Relaxed point defects in Mg2Cd3Se5 (I-4m2)

Each is one defect in a periodic cell, named by the atoms that it adds and removes. Nearby atoms may have rearranged, and its site needn't be the most stable one. Unless it was free, the lattice is the bulk crystal's, which may come from another functional.

Mg in place of one Se atom (Cd15Mg11Se24, charge -4), relaxed in r2SCAN+rVV10:
50
Lattice="8.5453 4.2727 0 4.2727 -8.5453 0 2.1363 2.1363 -15.013" pbc="T T T"
Cd 10.625 -2.165 -15.006
Cd 14.907 -2.136 -14.995
Se 6.399 -4.265 -13.452
Se 10.672 -4.305 -13.456
Se 6.407 -0.055 -13.493
Se 10.681 0.036 -13.521
Se 10.714 4.257 -13.436
Mg 8.553 0.042 -12.09
Mg 8.536 -4.305 -11.994
Mg 4.312 -0.14 -11.985
Mg 12.781 -0.046 -12.047
Mg 8.549 4.303 -12.036
Se 8.68 -2.079 -10.763
Se 4.36 2.045 -10.728
Se 8.547 2.149 -10.653
Se 12.904 -2.147 -10.627
Se 4.376 -2.267 -10.539
Cd 10.744 -2.186 -9.054
Cd 10.676 2.038 -9.053
Cd 6.402 2.348 -9.03
Cd 6.775 -6.215 -8.642
Cd 7.023 -2.218 -8.554
Mg 5.003 -4.134 -8.388
Se 2.13 -0.146 -7.497
Se 6.443 0.237 -7.488
Se 10.389 -4.187 -7.401
Se 10.929 -0.056 -7.446
Cd 7.471 -4.221 -6.675
Cd 8.418 4.265 -6.111
Cd 8.621 -0.041 -5.98
Cd 4.285 0.056 -5.943
Cd 4.932 -4.335 -5.581
Se 8.503 -2.217 -4.472
Se 4.227 2.275 -4.499
Se 8.506 2.141 -4.403
Se 12.732 -2.332 -4.244
Se 4.193 -2.008 -4.243
Mg 6.434 -6.452 -3.067
Mg 6.311 2.14 -3.085
Mg 10.543 -2.189 -3.005
Mg 2.048 -2.088 -2.961
Mg 6.428 -2.099 -3.047
Se 6.404 -4.283 -1.625
Se 6.401 0.031 -1.576
Se 10.676 -0.01 -1.606
Se 10.63 -4.323 -1.532
Se 2.11 0.025 -1.503
Cd 4.286 -4.312 -0.068
Cd 8.55 0.045 -0.054
Cd 4.277 -0.028 -0.005

Mg in place of one Se atom (Cd15Mg11Se24, charge +3, atomic moments summing to 0.3 μB), relaxed in r2SCAN+rVV10:
50
Lattice="8.5453 4.2727 0 4.2727 -8.5453 0 2.1363 2.1363 -15.013" pbc="T T T"
Cd 10.648 2.146 -14.963
Se 6.341 -4.26 -13.49
Se 10.693 -4.283 -13.505
Se 10.645 -0.032 -13.459
Se 6.382 -0.004 -13.39
Se 10.636 4.3 -13.427
Mg 8.526 -4.293 -12.277
Mg 4.219 0.001 -12.093
Mg 8.543 -0.007 -12.08
Mg 12.776 0.017 -12.105
Mg 8.5 4.236 -12.068
Se 4.159 -2.128 -10.655
Se 12.774 -2.123 -10.68
Se 8.582 -2.264 -10.56
Se 8.556 2.101 -10.629
Se 4.304 2.222 -10.576
Cd 6.284 -1.915 -9.275
Cd 6.289 -6.465 -9.153
Cd 10.818 -2.022 -9.001
Cd 6.537 1.953 -9.037
Cd 10.634 2.237 -9.041
Mg 8.382 -4.297 -8.927
Se 10.57 -4.303 -7.549
Se 2.043 0.094 -7.493
Se 10.683 0.083 -7.506
Se 6.37 -0.106 -7.445
Cd 4.183 -0.015 -5.968
Cd 8.548 0.006 -5.947
Cd 8.544 4.242 -5.859
Cd 3.836 -4.254 -5.563
Cd 8.875 -4.29 -5.494
Se 8.48 2.112 -4.39
Se 4.209 -6.461 -4.336
Se 4.228 -2.06 -4.329
Se 8.514 -2.062 -4.332
Se 4.212 2.035 -4.33
Mg 6.349 -6.405 -2.883
Mg 2.056 -2.093 -2.911
Mg 6.369 -2.146 -2.899
Mg 6.375 2.069 -2.904
Mg 10.636 -2.121 -2.844
Se 10.635 -4.308 -1.579
Se 6.354 -4.27 -1.534
Se 2.086 0.01 -1.509
Se 6.393 -0.034 -1.508
Se 10.626 0.042 -1.531
Cd 8.515 -4.276 -0.034
Cd 12.745 -4.281 -0.011
Cd 4.214 -4.233 -0.001
Cd 4.244 -0.042 -0.003

Mg in place of one Se atom (Cd15Mg11Se24, charge +1, atomic moments summing to 0.5 μB), relaxed in r2SCAN+rVV10:
50
Lattice="8.5453 4.2727 0 4.2727 -8.5453 0 2.1363 2.1363 -15.013" pbc="T T T"
Cd 6.454 2.136 -14.981
Cd 10.666 2.149 -14.999
Se 6.439 -4.268 -13.473
Se 10.613 -0.031 -13.483
Se 10.712 -4.25 -13.423
Se 6.372 -0.007 -13.414
Se 10.693 4.281 -13.417
Mg 12.788 -0.017 -12.195
Mg 8.564 -4.303 -12.019
Mg 4.254 0.022 -11.963
Mg 8.514 -0.039 -12.004
Mg 8.564 4.352 -12.004
Se 8.555 2.161 -10.66
Se 4.32 -2.213 -10.575
Se 8.455 -2.188 -10.548
Se 12.957 -2.012 -10.49
Se 4.217 2.156 -10.524
Cd 10.65 -2.33 -9.158
Cd 6.437 2.017 -9.101
Cd 10.634 2.463 -9.113
Mg 4.317 -4.238 -8.974
Cd 6.645 -2.672 -8.612
Cd 7.02 -5.64 -8.367
Se 6.451 -0.2 -7.584
Se 10.674 0.059 -7.635
Se 2.201 0.311 -7.579
Se 10.761 -4.374 -7.528
Cd 8.446 -4.411 -6.168
Cd 4.308 0.015 -6.021
Cd 8.649 4.261 -6.03
Cd 8.436 -0.024 -5.894
Cd 3.968 -4.245 -5.717
Se 8.554 -2.267 -4.53
Se 4.292 -6.444 -4.411
Se 4.3 -2.078 -4.383
Se 4.304 2.121 -4.417
Se 8.606 2.139 -4.436
Mg 6.453 -6.42 -2.98
Mg 6.481 -2.157 -2.992
Mg 10.654 -2.189 -3.008
Mg 6.442 2.136 -3.004
Mg 2.15 -2.133 -2.931
Se 6.393 -4.281 -1.58
Se 10.704 -4.294 -1.565
Se 6.426 -0.009 -1.588
Se 10.658 -0.039 -1.585
Se 2.172 0.005 -1.541
Cd 4.254 -4.261 -0.013
Cd 8.539 -4.302 -0.043
Cd 0.025 -0.004 -0.001

Mg in place of one Se atom (Cd15Mg11Se24, charge -1, atomic moments summing to 0.5 μB), relaxed in r2SCAN+rVV10:
50
Lattice="8.5453 4.2727 0 4.2727 -8.5453 0 2.1363 2.1363 -15.013" pbc="T T T"
Cd 14.89 -2.101 -14.969
Cd 10.662 2.198 -15.007
Se 10.795 -4.233 -13.463
Se 6.433 -0.02 -13.502
Se 10.669 0.011 -13.515
Se 6.388 -4.237 -13.417
Se 10.659 4.306 -13.402
Mg 8.623 -4.246 -12.117
Mg 4.296 -0.03 -12.06
Mg 8.561 0.07 -12.057
Mg 12.751 -0.006 -12.021
Mg 8.584 4.341 -11.881
Se 4.541 2.139 -10.769
Se 8.595 -2.094 -10.707
Se 4.255 -2.133 -10.631
Se 8.676 2.148 -10.555
Se 12.877 -2.039 -10.44
Cd 6.489 -2.593 -9.109
Cd 10.599 -2.278 -9.008
Cd 6.561 2.037 -8.977
Cd 10.772 2.301 -8.895
Cd 7.649 -5.268 -8.699
Mg 4.89 -4.87 -8.337
Se 2.119 0.365 -7.66
Se 6.438 -0.258 -7.611
Se 10.94 -0.013 -7.46
Se 10.427 -4.375 -7.428
Cd 4.226 0.027 -6.086
Cd 8.514 4.298 -6.135
Cd 7.416 -4.446 -5.95
Cd 8.555 -0.105 -6.013
Cd 4.669 -4.223 -5.588
Se 8.455 -2.277 -4.522
Se 8.529 2.115 -4.54
Se 4.229 2.105 -4.415
Se 12.703 -2.285 -4.309
Se 4.17 -1.972 -4.298
Mg 6.395 2.16 -3.087
Mg 6.367 -6.51 -3.005
Mg 10.535 -2.206 -3.017
Mg 2.021 -2.12 -2.972
Mg 6.387 -2.081 -3.016
Se 6.371 -4.292 -1.644
Se 10.653 -4.311 -1.563
Se 10.624 -0.029 -1.608
Se 6.422 0.052 -1.588
Se 2.09 -0.024 -1.476
Cd 4.246 -4.295 -0.068
Cd 8.491 -4.278 -0.058
Cd 4.296 0.02 -0.007

Mg in place of one Se atom (Cd15Mg11Se24, charge -3, atomic moments summing to 0.4 μB), relaxed in r2SCAN+rVV10:
50
Lattice="8.5453 4.2727 0 4.2727 -8.5453 0 2.1363 2.1363 -15.013" pbc="T T T"
Cd 14.904 -2.115 -15.005
Cd 6.433 2.133 -14.988
Se 6.414 -4.246 -13.454
Se 6.431 -0.071 -13.516
Se 10.69 0.028 -13.512
Se 10.741 -4.265 -13.421
Se 10.698 4.284 -13.433
Mg 8.561 0.061 -12.08
Mg 8.57 -4.26 -12.015
Mg 4.323 -0.134 -12.034
Mg 12.797 -0.013 -12.05
Mg 8.597 4.378 -11.943
Se 4.411 2.059 -10.794
Se 8.69 -2.056 -10.729
Se 4.334 -2.231 -10.553
Se 8.542 2.177 -10.635
Se 12.99 -2.039 -10.483
Cd 10.729 -2.189 -9.024
Cd 10.66 2.048 -9.041
Cd 6.394 2.316 -9.014
Cd 7.01 -6.292 -8.63
Cd 6.897 -2.28 -8.64
Mg 4.989 -4.25 -8.457
Se 2.096 -0.149 -7.476
Se 6.451 0.173 -7.506
Se 10.374 -4.202 -7.402
Se 10.95 -0.047 -7.434
Cd 7.38 -4.338 -6.68
Cd 8.386 4.285 -6.08
Cd 8.608 -0.028 -5.955
Cd 4.281 0.06 -5.948
Cd 4.848 -4.301 -5.591
Se 8.47 -2.261 -4.556
Se 4.226 2.266 -4.495
Se 8.508 2.149 -4.403
Se 12.718 -2.309 -4.244
Se 4.19 -2.005 -4.249
Mg 6.429 -6.465 -3.063
Mg 6.432 -2.108 -3.06
Mg 6.31 2.132 -3.075
Mg 10.502 -2.211 -3.045
Mg 2.05 -2.084 -2.945
Se 6.408 -4.288 -1.632
Se 6.404 0.017 -1.578
Se 10.638 -0.029 -1.623
Se 10.628 -4.318 -1.541
Se 2.124 0.029 -1.482
Cd 4.264 -4.319 -0.113
Cd 8.489 -4.299 -0.004
Cd 8.535 0.05 -0.033

Cd in place of one Se atom (Cd16Mg10Se24, charge +4), relaxed in r2SCAN+rVV10:
50
Lattice="8.5453 4.2727 0 4.2727 -8.5453 0 2.1363 2.1363 -15.013" pbc="T T T"
Cd 6.468 2.126 -15.002
Se 10.72 0.019 -13.561
Se 6.477 -4.272 -13.523
Se 10.706 -4.268 -13.461
Se 6.509 -0.029 -13.45
Se 10.694 4.269 -13.406
Mg 12.865 0.018 -12.328
Mg 4.35 0.13 -12.237
Mg 8.567 -4.297 -12.145
Mg 8.666 0.045 -12.136
Mg 8.533 4.14 -12.141
Se 8.643 -2.136 -10.748
Se 4.389 2.146 -10.663
Se 4.18 -2.149 -10.621
Se 12.729 -2.079 -10.625
Se 8.527 2.109 -10.601
Cd 6.496 -1.591 -9.527
Cd 2.208 1.614 -9.508
Cd 4.168 -4.25 -9.087
Cd 6.435 2.09 -9.009
Cd 10.461 -2.267 -8.937
Cd 10.459 2.311 -8.923
Se 10.634 -4.347 -7.461
Se 6.475 -0.063 -7.486
Se 10.731 0.011 -7.432
Se 2.124 0.137 -7.425
Cd 4.319 -0.003 -5.983
Cd 8.495 4.274 -5.919
Cd 8.423 0.019 -5.744
Cd 8.968 -4.313 -5.482
Cd 3.838 -4.286 -5.329
Se 8.608 2.177 -4.369
Se 4.295 -6.524 -4.273
Se 8.615 -2.1 -4.291
Se 4.331 -2.027 -4.334
Se 4.308 2.016 -4.325
Mg 6.46 -6.433 -2.876
Mg 2.18 -2.051 -2.895
Mg 6.459 -2.146 -2.878
Mg 6.473 2.083 -2.912
Mg 10.727 -2.148 -2.787
Se 6.451 -4.286 -1.57
Se 10.742 0.061 -1.566
Se 10.7 -4.334 -1.541
Se 2.172 0.014 -1.47
Se 6.454 -0.015 -1.524
Cd 4.33 -4.254 -0.046
Cd 8.564 -4.303 -0.031
Cd 8.605 0.051 -0.048
Cd 8.548 4.238 -0.013

Cd in place of one Se atom (Cd16Mg10Se24, charge -2), relaxed in r2SCAN+rVV10:
50
Lattice="8.5453 4.2727 0 4.2727 -8.5453 0 2.1363 2.1363 -15.013" pbc="T T T"
Cd 10.691 2.153 -14.973
Se 6.459 -0.014 -13.548
Se 10.713 -0.016 -13.478
Se 10.566 4.36 -13.534
Se 6.392 -4.201 -13.432
Se 10.735 -4.244 -13.429
Mg 4.231 0.113 -12.273
Mg 8.574 0.086 -12.072
Mg 8.567 -4.18 -12.04
Mg 12.817 -0.037 -11.952
Mg 8.572 4.382 -11.898
Se 4.082 -1.987 -10.919
Se 4.453 2.15 -10.818
Se 8.674 -2.023 -10.668
Se 8.599 2.168 -10.588
Se 13.007 -2.082 -10.433
Cd 6.324 -1.968 -9.426
Cd 10.785 -2.142 -8.954
Cd 10.777 2.046 -8.992
Cd 6.448 2.262 -9.022
Cd 7.116 -6.191 -8.691
Cd 5.576 -3.998 -7.947
Se 6.41 0.032 -7.593
Se 2.098 -0.042 -7.532
Se 10.392 -4.249 -7.409
Se 10.948 -0.027 -7.363
Cd 7.671 -4.763 -6.192
Cd 8.614 -0.138 -6.084
Cd 8.407 4.223 -6.094
Cd 4.263 -0.109 -6.012
Cd 4.82 -4.317 -5.391
Se 8.421 -2.335 -4.6
Se 8.507 2.054 -4.485
Se 4.248 1.993 -4.345
Se 12.714 -2.374 -4.247
Se 4.172 -2.029 -4.175
Mg 10.469 -2.207 -3.089
Mg 6.378 -6.528 -2.977
Mg 6.435 -2.114 -3.023
Mg 6.411 2.114 -3.032
Mg 1.99 -2.123 -2.936
Se 6.386 -4.313 -1.63
Se 10.588 -4.297 -1.593
Se 10.611 -0.061 -1.619
Se 6.452 0.002 -1.556
Se 2.085 -0.028 -1.443
Cd 4.235 -4.287 -0.1
Cd 8.479 -4.294 -0.014
Cd 12.694 -4.156 -0.02
Cd 4.313 0.045 -0.009

Cd in place of one Se atom (Cd16Mg10Se24, charge -4), loosely relaxed in r2SCAN+rVV10:
50
Lattice="8.5453 4.2727 0 4.2727 -8.5453 0 2.1363 2.1363 -15.013" pbc="T T T"
Cd 10.609 -2.171 -15.008
Se 6.383 -4.265 -13.455
Se 10.65 -4.323 -13.492
Se 6.42 -0.023 -13.508
Se 10.677 -0.002 -13.506
Se 10.654 4.276 -13.507
Mg 4.261 -0.043 -12.084
Mg 8.547 0.032 -12.059
Mg 8.521 4.23 -12.054
Mg 8.528 -4.267 -12.012
Mg 12.787 -0.059 -11.993
Se 8.706 -2.087 -10.751
Se 4.354 2.094 -10.764
Se 4.294 -2.154 -10.736
Se 12.923 -2.228 -10.694
Se 8.585 2.124 -10.622
Cd 10.843 -2.122 -9.059
Cd 6.406 2.346 -9.072
Cd 10.812 1.954 -9.027
Cd 6.805 -6.213 -8.65
Cd 5.208 -3.991 -8.378
Cd 7.306 -2.196 -8.356
Se 2.118 -0.149 -7.546
Se 6.296 0.24 -7.518
Se 10.51 -4.181 -7.44
Se 10.707 -0.082 -7.373
Cd 7.634 -4.306 -6.513
Cd 8.471 4.234 -6.095
Cd 8.447 -0.051 -6.002
Cd 4.2 0.045 -5.924
Cd 4.946 -4.329 -5.645
Se 8.477 -2.177 -4.408
Se 8.488 2.126 -4.394
Se 4.24 2.221 -4.412
Se 12.73 -2.329 -4.273
Se 4.176 -2.027 -4.248
Mg 6.4 -6.445 -3.057
Mg 10.553 -2.161 -3.021
Mg 2.035 -2.11 -2.971
Mg 6.391 -2.11 -3.027
Mg 6.333 2.131 -3.04
Se 6.376 -4.291 -1.608
Se 10.6 -4.295 -1.553
Se 6.407 0.013 -1.557
Se 10.677 -0.01 -1.587
Se 2.071 0.013 -1.526
Cd 4.249 -0.028 -0.051
Cd 4.268 -4.299 -0.035
Cd 12.732 -4.244 -0.012
Cd 8.555 -0.003 -0.025

Cd in place of one Se atom (Cd16Mg10Se24, charge -1, atomic moments summing to 0.5 μB), relaxed in r2SCAN+rVV10:
50
Lattice="8.5453 4.2727 0 4.2727 -8.5453 0 2.1363 2.1363 -15.013" pbc="T T T"
Cd 10.641 -2.151 -14.999
Cd 10.663 2.134 -14.981
Se 6.409 -4.216 -13.459
Se 6.41 -0.006 -13.529
Se 10.624 4.337 -13.523
Se 10.762 -4.249 -13.412
Se 10.752 -0.014 -13.447
Mg 4.238 0.077 -12.163
Mg 8.57 -4.194 -12.065
Mg 8.567 0.057 -12.124
Mg 12.872 -0.024 -11.955
Mg 8.618 4.448 -11.914
Se 4.201 -2.036 -10.77
Se 8.653 -2.04 -10.688
Se 4.374 2.174 -10.74
Se 8.625 2.184 -10.7
Se 13.148 -2.028 -10.383
Cd 6.402 -1.905 -9.249
Cd 10.834 -2.043 -9.125
Cd 10.73 2.088 -9.063
Cd 6.513 2.282 -9.146
Cd 7.13 -6.313 -8.548
Se 10.729 -4.176 -7.556
Cd 5.972 -3.935 -7.572
Se 6.249 0.176 -7.567
Se 2.095 -0.096 -7.485
Se 10.495 -0.004 -7.485
Cd 8.401 -4.858 -6.425
Cd 8.331 -0.152 -5.988
Cd 4.193 -0.113 -5.899
Cd 8.51 4.216 -5.937
Cd 4.021 -4.294 -5.799
Se 8.375 -2.448 -4.672
Se 8.476 2.033 -4.416
Se 12.693 -2.232 -4.317
Se 4.231 2.037 -4.322
Se 4.154 -2.147 -4.231
Mg 10.437 -2.239 -3.115
Mg 6.334 -6.431 -2.984
Mg 6.408 -2.212 -3.044
Mg 6.377 2.084 -2.961
Mg 1.996 -2.139 -2.909
Se 6.378 -4.303 -1.557
Se 10.604 -4.296 -1.587
Se 6.425 -0.077 -1.577
Se 10.579 -0.094 -1.635
Se 2.094 0.012 -1.513
Cd 4.183 -4.28 -0.087
Cd 12.736 -4.185 -0.029
Cd 4.291 0.039 -0.012

Cd in place of one Se atom (Cd16Mg10Se24, charge -3, atomic moments summing to 0.5 μB), relaxed in r2SCAN+rVV10:
50
Lattice="8.5453 4.2727 0 4.2727 -8.5453 0 2.1363 2.1363 -15.013" pbc="T T T"
Cd 10.605 -2.156 -14.978
Cd 14.888 -2.146 -14.983
Se 10.594 -4.359 -13.52
Se 6.416 -0.046 -13.495
Se 10.69 0.042 -13.504
Se 10.709 4.228 -13.466
Se 6.378 -4.276 -13.449
Mg 8.494 4.115 -12.165
Mg 8.554 0.026 -12.079
Mg 8.51 -4.305 -12
Mg 4.305 -0.143 -12.009
Mg 12.797 -0.013 -11.98
Se 12.727 -2.307 -10.871
Se 8.711 -2.097 -10.757
Se 4.332 2.045 -10.717
Se 8.574 2.103 -10.605
Se 4.442 -2.204 -10.543
Cd 6.386 -6.524 -9.171
Cd 10.793 1.987 -9.056
Cd 10.802 -2.127 -9.026
Cd 6.396 2.328 -9.03
Cd 7.133 -2.209 -8.571
Cd 5.468 -4.321 -8.094
Se 2.114 -0.123 -7.547
Se 6.429 0.201 -7.508
Se 10.407 -4.179 -7.419
Se 10.937 -0.044 -7.382
Cd 7.641 -3.849 -6.253
Cd 8.42 4.278 -6.126
Cd 4.266 0.105 -5.983
Cd 8.641 0.058 -6.043
Cd 4.93 -4.328 -5.426
Se 4.216 2.319 -4.529
Se 8.508 -2.018 -4.352
Se 8.488 2.182 -4.417
Se 4.169 -1.955 -4.272
Se 12.729 -2.35 -4.241
Mg 6.433 -6.442 -3.062
Mg 6.3 2.162 -3.098
Mg 2.028 -2.09 -2.977
Mg 6.369 -2.063 -3.006
Mg 10.585 -2.19 -2.944
Se 6.394 -4.267 -1.626
Se 10.692 0.007 -1.598
Se 6.376 0.067 -1.568
Se 10.605 -4.328 -1.513
Se 2.063 0.022 -1.532
Cd 4.222 -0.069 -0.057
Cd 8.548 0.013 -0.075
Cd 4.289 -4.314 -0.042

One Cd vacancy (Cd29Mg20Se50, charge -2), relaxed in r2SCAN+rVV10:
99
Lattice="12.818 -4.2727 0 -4.2727 -12.818 0 2.1363 2.1363 -15.013" pbc="T T T"
Cd -2.13 -10.68 -15.009
Se 6.418 -12.818 -13.455
Se 10.679 -12.821 -13.456
Se 2.118 -8.548 -13.459
Se 6.404 -8.55 -13.471
Se 10.683 -8.549 -13.481
Se 2.137 -4.276 -13.48
Se 6.416 -4.274 -13.473
Se 10.702 -4.272 -13.462
Se 2.141 0.002 -13.458
Se 6.4 0.001 -13.457
Mg 8.553 -12.912 -11.971
Mg 4.273 -12.818 -12.037
Mg -0.014 -8.64 -11.969
Mg 4.259 -8.562 -12.044
Mg 8.549 -8.563 -12.045
Mg 0.001 -4.272 -12.036
Mg 4.272 -4.255 -12.045
Mg 8.561 -4.256 -12.045
Mg 12.834 -4.176 -11.97
Mg 4.267 0.097 -11.971
Se 4.258 -10.683 -10.618
Se 8.556 -10.689 -10.639
Se -0.018 -6.414 -10.645
Se 4.269 -6.407 -10.644
Se 8.553 -6.41 -10.644
Se 12.837 -6.402 -10.647
Se 4.262 -2.128 -10.641
Se 8.562 -2.135 -10.618
Se 8.738 -14.952 -10.535
Se -0.196 -10.682 -10.535
Cd 1.994 -10.686 -9.16
Cd 10.824 -2.136 -9.156
Cd 6.417 -10.72 -9.08
Cd 2.109 -6.416 -9.076
Cd 6.411 -6.41 -9.079
Cd 10.711 -6.402 -9.074
Cd 6.402 -2.101 -9.081
Cd 10.68 -10.835 -9
Cd 2.138 -1.984 -9
Se -2.141 -8.812 -7.706
Se 2.139 0.267 -7.708
Se 10.685 -8.575 -7.555
Se 2.134 -4.244 -7.556
Se 2.119 -12.798 -7.517
Se 6.426 -12.84 -7.515
Se 2.118 -8.555 -7.532
Se 6.409 -8.553 -7.528
Se 6.408 -4.267 -7.529
Se 10.7 -4.265 -7.528
Cd -0.143 -12.813 -6.083
Cd 8.687 -12.825 -6.081
Cd -0.143 -8.551 -6.091
Cd 12.963 -4.272 -6.09
Cd 4.272 -12.82 -6.006
Cd 8.564 -8.562 -5.988
Cd 4.245 -8.549 -5.995
Cd 0.001 -4.274 -5.992
Cd 4.254 -4.256 -5.988
Cd 8.571 -4.271 -5.994
Se 8.552 -14.959 -4.453
Se -0.005 -10.68 -4.453
Se 4.272 -10.682 -4.41
Se 8.55 -10.706 -4.433
Se -0.002 -6.43 -4.444
Se 4.275 -6.405 -4.417
Se 8.547 -6.414 -4.416
Se 0.008 -2.118 -4.443
Se 4.269 -2.113 -4.432
Se 8.546 -2.137 -4.41
Mg 6.44 -14.957 -3.031
Mg -2.136 -10.685 -3.045
Mg 2.107 -10.683 -3.031
Mg 6.419 -10.69 -3.015
Mg 10.687 -10.682 -3.021
Mg 2.121 -6.412 -3.018
Mg 6.411 -6.404 -3
Mg 10.701 -6.4 -3.017
Mg 2.135 -2.133 -3.017
Mg 6.4 -2.126 -3.012
Se -2.14 -12.815 -1.59
Se 2.128 -12.81 -1.582
Se 6.409 -12.823 -1.588
Se -2.142 -8.549 -1.598
Se 2.128 -8.548 -1.588
Se 6.412 -8.549 -1.585
Se 10.69 -8.542 -1.595
Se 2.135 -4.276 -1.59
Se 6.413 -4.265 -1.58
Se 10.689 -4.268 -1.586
Cd -0.014 -12.82 -0.007
Cd 4.271 -12.835 -0.018
Cd 8.549 -12.845 -0.012
Cd -0.017 -8.56 -0.016
Cd 4.266 -8.55 -0.022
Cd 8.558 -8.537 -0.013
Cd 0.001 -4.251 -0.005
Cd 4.269 -4.258 -0.012
Cd 8.559 -4.268 -0.004
